Relaxed structures from a DFT study of interstitial H in amorphous InGaZnO4 of low density (5.24 g/cm³)

They can include metastable forms and reference structures, such as a clean host or a free molecule. Learned potentials proposed many of the starting structures, and made any amorphous part.

A periodic cell (Ga24HIn24O96Zn24, charge +1), relaxed in r2SCAN:
169
Lattice="13.4749 0 0 0 13.4749 0 0 0 13.4749" pbc="T T T"
O 8.347 3.606 0.09
In 7.26 5.48 0.056
O 9.445 12.225 0.202
O 10.865 1.355 0.436
Zn 11.982 5.827 0.425
O 2.847 5.607 0.55
O 5.651 7.222 0.468
O 1.205 8.857 0.535
O 10.392 6.758 0.72
O 13.281 0.148 0.786
Zn 10.463 8.647 0.912
O 11.668 3.96 0.986
O 2.806 0.436 1.085
In 1.26 6.901 1.118
O 8.742 9.404 1.373
Zn 0.168 10.174 1.425
In 9.713 2.828 1.502
O 1.456 3.763 1.77
Ga 1.206 13.126 1.811
O 7.609 5.954 2.041
O 11.964 9.387 2.044
Zn 8.916 12.798 1.964
Zn 11.697 0.63 2.052
O 13.041 6.286 2.215
O 1.388 11.365 2.24
Zn 9.548 5.96 2.261
Zn 5.692 6.835 2.334
O 7.258 11.711 2.353
H 2.717 8.532 2.46
O 9.329 1.036 2.6
In 13.066 3.921 2.617
O 5.215 4.963 2.627
In 3.295 4.318 2.674
O 2.52 7.618 2.702
Ga 3.389 0.831 2.87
Ga 8.342 10.264 2.895
O 9.495 4.09 3.134
O 12.044 2.106 3.326
O 12.457 12.743 3.311
O 1.739 0.254 3.487
O 3.67 2.488 3.533
In 7.166 4.474 3.507
In 11.956 7.71 3.48
O 9.66 11.49 3.487
O 4.889 0.08 3.618
In 11.702 10.876 3.641
O 6.814 2.516 3.729
Ga 6.206 12.312 3.707
O 10.129 6.853 3.83
O 5.061 7.578 4.029
Zn 8.307 1.43 4.187
Ga 3.293 7.163 4.353
O 8.043 9.267 4.421
O 0.217 10.047 4.432
In 1.364 11.797 4.376
O 5.516 10.777 4.462
Zn 5.23 1.951 4.565
O 2.874 5.368 4.588
O 13.059 4.269 4.652
O 11.131 9.295 4.738
In 10.864 3.298 4.768
O 7.456 13.122 4.971
In 12.412 0.462 5.05
O 7.715 5.625 5.173
O 13.027 7.265 5.268
In 6.186 8.799 5.261
Zn 9.21 12.123 5.378
Ga 9.449 6.223 5.469
O 2.367 8.171 5.528
O 9.277 2.281 5.576
Ga 0.598 8.735 5.638
Ga 9.54 9.23 5.588
O 10.807 5.076 5.912
Ga 12.575 5.606 5.88
O 2.836 11.689 5.862
O 10.719 13.111 5.943
Ga 4.539 11.149 5.964
O 0.418 12.82 5.99
O 12.112 2.107 6.259
Zn 0.273 3.095 6.315
Ga 3.133 4.585 6.262
O 5.459 1.461 6.46
O 4.952 4.349 6.48
O 9.659 7.713 6.538
Ga 6.704 0.12 6.646
O 2.226 2.977 6.643
O 4.68 9.459 6.68
O 9.258 10.649 6.721
O 6.797 7.761 7.015
O 5.699 12.104 7.049
In 6.704 5.569 7.054
In 10.044 1.201 7.152
O 13.361 4.783 7.285
Zn 2.885 8.821 7.275
O 0.941 9.33 7.378
In 1.821 12.585 7.495
Ga 5.506 2.912 7.595
O 8.11 0.371 7.761
O 7.171 3.526 7.814
O 2.622 5.563 7.786
O 8.658 5.715 7.955
Zn 8.62 7.613 8.152
Zn 5.559 8.485 8.318
Ga 2.597 2.403 8.411
O 10.11 2.875 8.538
Zn 9.973 10.671 8.468
Ga 8.719 4.055 8.692
Ga 1.008 5.053 8.671
O 2.258 0.665 8.803
O 3.487 11.626 8.776
Ga 5.313 11.697 8.819
O 3.634 8.235 8.922
O 4.311 2.877 9.022
O 5.836 6.097 9.003
O 10.349 0.185 9.146
In 0.11 9.857 9.114
O 0.641 11.896 9.23
O 1.428 3.408 9.425
In 3.816 6.221 9.373
O 6.007 10.064 9.374
O 11.658 10.645 9.46
Zn 12.252 12.816 9.523
Ga 8.335 13.221 9.512
O 12.683 1.261 9.659
O 0.475 6.448 9.654
O 8.809 8.74 9.659
O 6.382 12.873 9.721
Ga 10.979 1.879 9.81
O 8.815 11.463 9.822
Ga 7.634 10.121 10.2
O 8.237 4.313 10.441
In 2.491 12.47 10.423
Zn 0.573 2.119 10.616
Zn 6.921 5.779 10.572
Zn 3.689 9.11 10.697
O 13.436 8.923 11.043
Zn 5.712 0.461 11.096
O 3.241 5.171 11.059
O 8.361 0.608 11.199
In 4.559 3.489 11.188
Ga 0.706 7.014 11.302
O 5.015 7.883 11.289
O 2.555 10.525 11.324
O 6.11 2.213 11.549
O 10.471 2.296 11.519
Zn 9.153 8.12 11.526
In 11.797 10.397 11.597
O 11.805 12.613 11.619
In 8.156 2.7 11.682
O 3.971 13.393 11.652
O 1.32 0.208 11.817
O 2.292 7.808 11.816
O 7.857 6.841 11.992
O 7.491 9.809 12.008
O 5.75 5.022 12.124
O 0.148 3.005 12.241
In 10.07 0.184 12.346
Ga 1.383 9.535 12.315
O 3.094 2.675 12.497
Zn 6.443 8.306 12.537
O 10.348 9.302 12.469
In 4.12 6.499 12.591
Ga 13.368 12.824 12.632
Ga 2.891 0.879 12.771
O 0.195 6.043 12.831
Zn 11.892 2.738 12.899
O 0.022 10.956 12.858
In 1.632 4.095 13.102
Zn 8.672 10.571 13.279

A periodic cell (Ga24HIn24O96Zn24, charge +1), relaxed in HSE06:
169
Lattice="13.4749 0 0 0 13.4749 0 0 0 13.4749" pbc="T T T"
O 8.39 3.603 0.121
In 7.267 5.437 0.054
O 9.424 12.234 0.195
Zn 11.906 5.95 0.274
O 10.943 1.36 0.443
O 2.787 5.625 0.438
O 5.575 7.251 0.439
O 1.281 8.857 0.498
O 10.334 6.85 0.691
O 11.642 4.104 0.816
O 13.29 0.015 0.894
Zn 10.46 8.732 0.895
In 1.233 6.9 1.036
O 2.813 0.427 1.155
O 8.751 9.476 1.379
Zn 0.215 10.15 1.381
In 9.835 2.854 1.551
O 1.446 3.83 1.767
Zn 8.87 12.832 1.932
Ga 1.262 13.065 1.876
O 7.547 5.984 2.012
O 11.988 9.431 2.031
Zn 11.78 0.678 2.114
O 13.008 6.357 2.145
Zn 9.498 5.997 2.214
Zn 5.633 6.829 2.287
O 1.368 11.317 2.332
H 2.736 8.461 2.368
O 7.244 11.735 2.387
O 9.208 1.079 2.539
In 13.003 4.1 2.487
O 5.167 4.951 2.603
In 3.266 4.298 2.733
O 2.5 7.571 2.651
Ga 3.393 0.814 2.937
Ga 8.342 10.301 2.909
O 11.771 2.43 2.982
O 9.398 4.143 3.114
In 11.935 7.736 3.441
In 7.163 4.499 3.476
O 9.662 11.528 3.509
O 12.36 12.834 3.507
O 1.769 0.179 3.561
O 3.612 2.478 3.591
In 11.704 10.893 3.6
O 4.908 0.101 3.658
Ga 6.207 12.322 3.749
O 10.131 6.864 3.78
O 6.757 2.591 3.865
O 5.029 7.603 3.989
Zn 8.246 1.467 4.142
Ga 3.269 7.18 4.315
O 8.034 9.263 4.401
O 13.133 4.309 4.535
O 0.167 10.095 4.508
O 5.542 10.782 4.499
In 1.407 11.753 4.468
Zn 5.176 1.981 4.642
O 2.902 5.385 4.61
In 10.903 3.25 4.722
O 11.1 9.311 4.67
O 7.444 13.137 5.026
O 7.731 5.621 5.158
O 12.994 7.277 5.22
In 6.187 8.762 5.231
In 12.363 0.199 5.412
Ga 9.475 6.195 5.4
Zn 9.191 12.117 5.383
O 9.371 2.162 5.513
O 2.329 8.188 5.476
Ga 0.558 8.728 5.641
Ga 9.535 9.198 5.556
O 10.839 5.04 5.815
Ga 12.603 5.587 5.789
O 2.899 11.719 5.915
O 12.26 2.097 6.04
Ga 4.576 11.111 6.008
Zn 0.398 3.121 6.112
O 0.467 12.66 6.158
Ga 3.183 4.617 6.282
O 10.644 13.002 6.292
O 5.419 1.461 6.526
O 4.993 4.375 6.516
O 9.68 7.674 6.487
O 2.314 2.988 6.625
O 4.671 9.402 6.647
Ga 6.652 0.116 6.682
O 9.238 10.614 6.679
In 6.765 5.566 7.044
O 6.812 7.745 6.981
O 5.699 12.084 7.111
In 9.841 1.205 7.231
O 13.442 4.77 7.157
Zn 2.875 8.711 7.25
O 0.922 9.231 7.4
Ga 5.537 2.936 7.627
In 1.947 12.591 7.589
O 7.225 3.499 7.781
O 2.645 5.6 7.786
O 7.993 0.396 7.869
O 8.696 5.695 7.97
Zn 8.694 7.597 8.131
Zn 5.582 8.486 8.279
Zn 10.044 10.935 8.346
Ga 2.633 2.425 8.404
O 10.119 2.873 8.528
Ga 0.999 5.08 8.599
Ga 8.724 4.055 8.722
O 2.289 0.704 8.849
O 3.669 8.184 8.887
O 3.531 11.66 8.862
Ga 5.354 11.681 8.888
O 4.336 2.906 9.041
O 5.892 6.042 8.992
In 0.103 9.915 9.067
O 10.275 0.195 9.209
O 0.715 11.899 9.286
O 1.433 3.445 9.36
In 3.893 6.182 9.359
O 6.051 10.035 9.352
O 11.688 10.767 9.418
O 12.657 1.268 9.645
O 0.327 6.386 9.611
Zn 12.301 12.832 9.581
Ga 8.298 13.201 9.614
O 8.772 8.613 9.712
Ga 10.947 1.863 9.818
O 8.812 11.429 9.76
O 6.388 12.824 9.849
Ga 7.686 10.051 10.172
Zn 0.527 2.223 10.531
O 8.229 4.262 10.462
In 2.52 12.438 10.521
Zn 6.942 5.765 10.591
Zn 3.672 9.055 10.664
O 3.293 5.136 11.02
O 13.412 8.965 10.968
Zn 5.73 0.413 11.234
In 4.58 3.459 11.216
Ga 0.649 7.025 11.21
O 5.007 7.827 11.248
O 8.369 0.596 11.291
O 2.604 10.498 11.357
O 10.469 2.299 11.518
O 6.119 2.19 11.592
Zn 9.168 8.075 11.57
In 11.795 10.409 11.556
In 8.153 2.687 11.746
O 2.241 7.798 11.703
O 11.822 12.616 11.66
O 3.983 13.353 11.754
O 1.346 0.131 11.922
O 7.85 6.812 12.031
O 7.483 9.795 11.987
O 5.759 4.991 12.145
O 0.18 2.998 12.223
Ga 1.381 9.507 12.264
In 10.102 0.206 12.402
O 10.359 9.33 12.436
O 3.118 2.643 12.532
Zn 6.422 8.289 12.511
In 4.124 6.469 12.556
Ga 13.372 12.782 12.699
Ga 2.891 0.856 12.833
O 0.12 6.141 12.762
O 0.011 10.911 12.849
Zn 11.882 2.797 12.851
In 1.657 4.053 13.103
Zn 8.627 10.595 13.259

A periodic cell (Ga24HIn24O96Zn24, charge -1), relaxed in r2SCAN:
169
Lattice="13.4749 0 0 0 13.4749 0 0 0 13.4749" pbc="T T T"
O 8.361 3.656 0.103
In 7.127 5.458 0.169
O 9.311 12.257 0.152
O 2.832 5.488 0.279
Zn 12.059 5.97 0.446
O 5.553 7.249 0.404
O 10.957 1.321 0.482
O 1.298 8.839 0.466
O 11.562 4.128 0.818
O 13.405 13.46 0.887
Zn 10.569 9.012 0.951
O 2.886 0.367 1.124
In 1.427 6.888 1.088
O 10.864 7.155 1.35
O 8.716 9.488 1.306
In 9.788 2.852 1.535
O 11.888 10.339 1.454
O 1.5 3.636 1.707
Zn 0.269 9.891 1.663
Ga 1.369 12.945 1.858
Zn 8.78 12.878 1.883
O 7.732 6.044 2.023
Zn 11.939 0.647 2.074
O 13.285 6.054 2.157
Zn 5.16 6.887 2.231
O 8.751 1.195 2.324
O 7.167 11.73 2.334
O 5.287 4.92 2.393
Zn 9.576 6.035 2.401
In 13.088 3.953 2.503
O 2.943 6.772 2.519
O 1.386 11.239 2.47
In 3.258 4.475 2.649
H 0.018 8.555 2.828
Ga 8.318 10.328 2.842
Ga 3.381 0.917 2.91
O 11.769 2.359 2.958
O 9.373 4.022 3.202
In 12.041 7.488 3.311
In 11.63 10.939 3.425
O 1.784 0.206 3.516
O 3.636 2.595 3.524
In 7.166 4.598 3.462
O 9.58 11.644 3.469
O 4.919 0.206 3.641
O 12.339 12.887 3.582
Ga 6.17 12.363 3.708
O 10.451 6.399 4.032
O 10.826 9.153 4.006
Zn 8.152 1.536 4.086
O 4.973 7.508 4.083
O 6.781 2.804 4.303
Ga 3.157 7.111 4.306
O 7.992 9.217 4.284
O 5.497 10.816 4.452
In 1.276 11.835 4.537
O 13.023 4.217 4.597
Zn 5.111 2.079 4.665
In 10.908 3.242 4.712
O 2.872 5.307 4.717
O 13.332 10.3 4.807
O 7.415 13.149 4.994
O 7.77 5.688 5.167
In 6.165 8.768 5.158
O 9.609 1.73 5.305
O 12.886 7.251 5.344
O 2.208 8.288 5.306
Ga 9.576 9.115 5.337
Zn 9.152 12.133 5.354
In 12.21 0.156 5.508
Ga 0.416 8.757 5.623
Ga 9.54 6.051 5.651
Ga 12.547 5.526 5.874
O 2.839 11.709 5.933
Ga 4.53 11.125 5.964
O 10.831 4.822 6.136
O 12.179 2.051 6.186
Zn 0.342 3.031 6.228
O 0.485 12.874 6.218
Ga 3.145 4.535 6.332
O 9.783 7.715 6.447
O 5.345 1.439 6.548
O 9.311 10.527 6.479
Ga 6.624 0.129 6.641
O 4.973 4.358 6.567
O 4.624 9.398 6.576
O 10.612 12.802 6.58
O 2.294 2.892 6.677
In 6.737 5.578 6.994
O 6.826 7.789 6.952
Zn 2.828 8.711 7.134
O 5.697 12.067 7.067
O 0.02 4.72 7.201
In 9.845 1.224 7.258
O 0.909 9.184 7.393
Ga 5.581 2.917 7.628
In 1.948 12.609 7.63
O 7.284 3.487 7.723
O 7.961 0.438 7.837
O 2.63 5.55 7.817
O 8.754 5.728 7.812
Zn 8.674 7.682 8.014
Zn 10.158 11.249 8.064
Zn 5.567 8.547 8.194
Ga 2.657 2.392 8.459
O 10.132 2.895 8.54
Ga 8.755 4.117 8.672
Ga 1.015 5.011 8.684
O 3.668 8.2 8.789
O 3.54 11.65 8.842
Ga 5.356 11.699 8.855
O 2.292 0.686 8.966
O 4.377 2.866 9.046
O 5.973 6.004 8.972
In 0.09 9.894 9.068
O 10.223 0.234 9.254
In 3.961 6.199 9.275
O 6.037 10.047 9.314
O 0.752 11.871 9.314
O 1.439 3.366 9.44
O 11.692 10.83 9.397
O 8.803 11.427 9.512
Zn 12.309 12.795 9.611
Ga 8.286 13.215 9.588
O 12.656 1.218 9.651
O 0.313 6.328 9.656
O 8.675 8.517 9.684
Ga 10.967 1.877 9.839
O 6.382 12.837 9.829
Ga 7.722 10.055 10.055
O 8.271 4.334 10.413
In 2.549 12.402 10.546
Zn 0.639 1.995 10.592
Zn 6.974 5.823 10.625
Zn 3.74 9.053 10.578
O 3.306 5.15 10.903
O 13.443 8.905 10.961
Zn 5.763 0.438 11.226
In 4.569 3.479 11.18
Ga 0.678 7.018 11.234
O 5.078 7.81 11.151
O 8.316 0.606 11.278
O 2.741 10.468 11.362
O 10.439 2.317 11.534
Zn 9.131 8.107 11.539
O 6.122 2.221 11.577
In 11.848 10.41 11.603
In 8.152 2.748 11.721
O 2.308 7.792 11.668
O 11.804 12.644 11.695
O 4.026 13.333 11.766
O 1.349 0.229 11.854
O 7.495 9.806 11.889
O 5.766 5.011 12.105
O 7.877 6.819 12.112
O 0.108 2.933 12.185
Ga 1.443 9.525 12.247
In 10.069 0.223 12.404
O 3.088 2.635 12.446
O 10.366 9.292 12.392
In 4.098 6.48 12.451
Zn 6.444 8.291 12.474
O 0.197 10.986 12.564
Ga 13.401 12.807 12.667
Ga 2.924 0.866 12.817
O 0.183 6.126 12.792
Zn 11.838 2.82 12.873
In 1.574 4.011 13.059
Zn 8.598 10.599 13.197

A periodic cell (Ga24HIn24O96Zn24, charge -1), relaxed in HSE06:
169
Lattice="13.4749 0 0 0 13.4749 0 0 0 13.4749" pbc="T T T"
O 8.378 3.647 0.084
In 7.167 5.458 0.132
O 9.274 12.283 0.127
O 2.78 5.516 0.213
Zn 12.019 5.99 0.437
O 5.548 7.218 0.387
O 10.97 1.332 0.477
O 1.334 8.841 0.474
O 11.551 4.139 0.811
Zn 10.572 9.034 0.943
O 13.41 13.42 0.904
O 2.878 0.357 1.145
In 1.396 6.88 1.064
O 8.717 9.511 1.304
O 10.838 7.174 1.359
In 9.796 2.856 1.531
O 11.915 10.318 1.491
O 1.508 3.663 1.749
Zn 0.3 9.87 1.689
Ga 1.371 12.921 1.88
Zn 8.753 12.883 1.869
O 7.714 6.001 2.001
Zn 11.954 0.665 2.084
O 13.259 6.067 2.144
Zn 5.137 6.862 2.212
O 8.786 1.196 2.325
O 7.157 11.731 2.342
Zn 9.559 6.036 2.396
In 13.075 3.987 2.495
O 5.249 4.918 2.472
O 2.895 6.722 2.515
O 1.409 11.225 2.502
In 3.243 4.467 2.744
Ga 8.315 10.333 2.844
Ga 3.369 0.902 2.929
O 11.782 2.388 2.947
H 0.032 8.526 2.868
O 9.379 4.019 3.191
In 12.019 7.5 3.306
In 11.629 10.944 3.431
O 1.78 0.183 3.534
In 7.159 4.592 3.46
O 9.577 11.639 3.458
O 4.914 0.198 3.636
O 3.611 2.573 3.557
O 12.312 12.892 3.6
Ga 6.167 12.363 3.717
O 10.429 6.423 4.021
O 4.935 7.569 4.036
O 10.828 9.168 4.019
Zn 8.175 1.555 4.08
O 6.772 2.79 4.247
Ga 3.138 7.129 4.283
O 7.977 9.231 4.288
O 5.497 10.826 4.469
O 13.028 4.244 4.581
In 1.293 11.816 4.561
Zn 5.12 2.057 4.658
In 10.926 3.24 4.708
O 2.884 5.333 4.755
O 13.334 10.308 4.813
O 7.412 13.151 5
In 6.147 8.768 5.141
O 7.768 5.66 5.17
O 9.591 1.791 5.335
O 12.864 7.26 5.34
O 2.189 8.283 5.302
Ga 9.569 9.117 5.333
Zn 9.158 12.132 5.34
In 12.239 0.144 5.526
Ga 9.536 6.051 5.63
Ga 0.402 8.755 5.619
Ga 12.546 5.536 5.866
Ga 4.534 11.127 5.979
O 2.848 11.719 5.953
O 12.217 2.05 6.131
O 10.834 4.832 6.107
Zn 0.362 3.057 6.194
O 0.495 12.85 6.236
Ga 3.152 4.556 6.364
O 9.761 7.71 6.431
O 5.366 1.452 6.549
O 9.335 10.535 6.468
Ga 6.626 0.13 6.643
O 4.976 4.38 6.603
O 4.614 9.397 6.564
O 10.611 12.831 6.559
O 2.31 2.912 6.69
O 6.807 7.779 6.922
In 6.75 5.577 6.998
Zn 2.817 8.696 7.129
O 5.686 12.084 7.08
O 0.033 4.735 7.181
In 9.823 1.22 7.253
O 0.891 9.168 7.394
Ga 5.58 2.923 7.636
In 1.965 12.622 7.642
O 7.278 3.495 7.736
O 7.957 0.435 7.845
O 2.627 5.559 7.845
O 8.755 5.721 7.818
Zn 8.673 7.672 8.007
Zn 10.159 11.259 8.059
Zn 5.565 8.557 8.177
Ga 2.661 2.398 8.466
O 10.132 2.886 8.526
Ga 8.762 4.11 8.666
Ga 1.002 5.018 8.681
O 3.677 8.181 8.776
O 3.556 11.673 8.863
Ga 5.369 11.705 8.867
O 2.303 0.692 8.96
O 5.99 6.021 8.968
In 0.089 9.913 9.049
O 4.384 2.854 9.055
O 10.231 0.238 9.233
In 3.987 6.192 9.271
O 6.066 10.054 9.283
O 0.768 11.871 9.308
O 1.44 3.376 9.433
O 11.706 10.844 9.387
O 8.812 11.434 9.512
Zn 12.33 12.807 9.625
Ga 8.296 13.216 9.594
O 12.655 1.232 9.664
O 0.255 6.287 9.674
O 8.698 8.533 9.666
Ga 10.961 1.874 9.829
O 6.399 12.828 9.85
Ga 7.734 10.059 10.044
O 8.283 4.308 10.409
Zn 0.615 2.045 10.594
Zn 6.988 5.796 10.617
Zn 3.687 9.016 10.575
In 2.552 12.386 10.559
O 3.366 5.127 10.885
O 13.425 8.922 10.921
In 4.594 3.457 11.19
Ga 0.627 7.032 11.221
O 5.05 7.803 11.158
Zn 5.765 0.41 11.257
O 8.359 0.618 11.271
O 2.723 10.46 11.364
O 10.459 2.318 11.524
Zn 9.139 8.12 11.52
O 6.137 2.199 11.576
O 2.268 7.79 11.631
In 11.847 10.406 11.569
In 8.16 2.735 11.718
O 11.81 12.64 11.703
O 4.03 13.298 11.787
O 1.363 0.19 11.882
O 7.5 9.794 11.873
O 5.788 4.99 12.108
O 7.887 6.821 12.095
O 0.141 2.938 12.225
Ga 1.429 9.513 12.247
In 10.092 0.231 12.413
In 4.105 6.455 12.437
O 10.375 9.31 12.381
O 3.127 2.597 12.469
Zn 6.432 8.28 12.456
O 0.172 10.96 12.556
Ga 13.406 12.778 12.682
Ga 2.933 0.827 12.834
O 0.11 6.226 12.793
Zn 11.841 2.843 12.865
In 1.63 3.942 13.116
Zn 8.582 10.608 13.192

A periodic cell (Ga24HIn24O96Zn24, charge +1), relaxed in r2SCAN:
169
Lattice="13.4749 0 0 0 13.4749 0 0 0 13.4749" pbc="T T T"
In 7.382 5.296 0.015
O 8.447 3.527 0.077
O 2.796 5.562 0.241
O 9.512 12.209 0.249
Zn 11.905 5.996 0.272
O 10.959 1.336 0.489
O 1.313 8.808 0.494
O 10.283 6.876 0.579
O 5.213 7.812 0.577
O 11.612 4.136 0.794
H 4.637 8.548 0.823
O 13.334 0.02 0.897
Zn 10.485 8.751 0.897
O 2.845 0.48 1.137
In 1.312 6.85 1.108
O 8.769 9.493 1.372
Zn 0.265 10.116 1.384
In 9.846 2.853 1.59
O 1.387 3.894 1.708
O 7.48 6.141 1.886
Zn 8.874 12.879 1.931
Ga 1.332 13.075 1.857
O 12.002 9.451 2.006
Zn 11.882 0.688 2.122
Zn 9.453 6.078 2.148
O 12.955 6.391 2.134
Zn 5.55 6.799 2.273
O 1.38 11.327 2.317
O 7.237 11.77 2.362
O 8.931 1.17 2.466
In 12.972 4.148 2.478
O 5.226 4.905 2.461
O 2.731 6.723 2.584
In 3.201 4.526 2.71
Ga 3.4 0.937 2.926
Ga 8.336 10.34 2.892
O 11.699 2.453 2.954
O 9.293 4.24 3.03
In 7.142 4.571 3.422
O 3.591 2.618 3.547
In 11.939 7.761 3.455
O 9.652 11.593 3.507
O 1.804 0.205 3.551
O 4.935 0.222 3.64
In 11.696 10.919 3.562
O 12.344 12.88 3.571
O 10.114 6.894 3.728
Ga 6.191 12.387 3.716
O 5.028 7.576 3.989
Zn 8.155 1.524 4.154
O 6.765 2.777 4.249
Ga 3.245 7.115 4.278
O 8.047 9.26 4.356
O 5.556 10.82 4.449
O 0.156 10.096 4.466
In 1.414 11.764 4.453
O 13.139 4.251 4.555
Zn 5.088 2.107 4.682
O 11.094 9.343 4.667
In 11.004 3.211 4.79
O 2.965 5.326 4.762
O 7.429 13.176 5.023
O 7.736 5.693 5.119
O 13.008 7.261 5.233
In 6.208 8.742 5.191
O 9.524 1.955 5.426
Ga 9.493 6.215 5.357
O 2.348 8.256 5.361
Zn 9.137 12.131 5.379
In 12.304 0.107 5.548
Ga 0.571 8.735 5.606
Ga 9.519 9.219 5.552
O 10.853 5.046 5.786
Ga 12.644 5.562 5.807
O 2.923 11.713 5.896
Ga 4.607 11.108 5.972
O 12.313 2.042 6.098
Zn 0.457 3.055 6.157
O 0.47 12.591 6.199
Ga 3.197 4.542 6.358
O 9.722 7.682 6.468
O 10.613 12.853 6.522
O 5.353 1.47 6.559
O 4.716 9.4 6.62
Ga 6.606 0.138 6.67
O 2.354 2.893 6.679
O 5.01 4.397 6.672
O 9.144 10.628 6.651
In 6.817 5.562 7.024
O 6.875 7.751 6.96
O 5.704 12.078 7.106
O 13.431 4.695 7.184
Zn 2.923 8.718 7.162
In 9.777 1.212 7.287
O 0.973 9.223 7.363
In 1.994 12.532 7.602
Ga 5.586 2.914 7.688
O 7.288 3.467 7.82
O 2.568 5.555 7.8
O 7.932 0.41 7.888
O 8.752 5.695 7.944
Zn 8.75 7.609 8.119
Zn 10.146 11.321 8.141
Zn 5.647 8.472 8.255
Ga 2.671 2.367 8.465
O 10.135 2.892 8.568
Ga 0.966 4.994 8.664
Ga 8.75 4.099 8.778
O 3.704 8.184 8.819
O 2.328 0.636 8.911
O 3.564 11.562 8.874
Ga 5.389 11.638 8.882
O 5.966 6.109 8.994
In 0.107 9.883 9.03
O 4.371 2.862 9.095
O 10.217 0.206 9.23
In 3.934 6.154 9.214
O 6.113 10.004 9.339
O 0.779 11.851 9.312
O 1.428 3.353 9.408
O 11.72 10.841 9.354
O 12.685 1.207 9.593
O 0.251 6.309 9.639
Zn 12.409 12.788 9.583
Ga 8.27 13.172 9.632
O 8.863 11.416 9.657
Ga 10.991 1.834 9.817
O 8.74 8.474 9.785
O 6.376 12.804 9.872
Ga 7.781 10.022 10.12
O 8.234 4.348 10.524
In 2.571 12.415 10.532
Zn 0.603 2.034 10.577
Zn 6.926 5.864 10.63
Zn 3.669 9.095 10.553
O 3.323 5.154 10.884
O 13.403 8.951 10.953
Zn 5.739 0.458 11.218
In 4.589 3.508 11.233
Ga 0.618 7.003 11.211
O 5.018 7.905 11.249
O 8.338 0.536 11.333
O 2.653 10.487 11.401
O 10.473 2.258 11.518
In 11.803 10.419 11.514
O 6.141 2.237 11.587
O 2.238 7.799 11.613
In 8.201 2.645 11.683
Zn 9.182 8.052 11.662
O 11.852 12.624 11.654
O 4.013 13.359 11.769
O 1.343 0.169 11.882
O 7.526 9.856 11.96
O 7.763 6.884 12.139
O 0.123 2.922 12.187
O 5.717 5.111 12.226
Ga 1.392 9.487 12.259
In 10.12 0.189 12.422
O 3.075 2.66 12.45
In 4.006 6.535 12.41
O 10.374 9.35 12.438
Zn 6.418 8.384 12.46
Ga 13.399 12.774 12.7
Ga 2.905 0.888 12.811
O 0.129 6.128 12.783
O 0.048 10.902 12.839
Zn 11.858 2.79 12.878
In 1.566 4.045 13.045
Zn 8.672 10.613 13.246
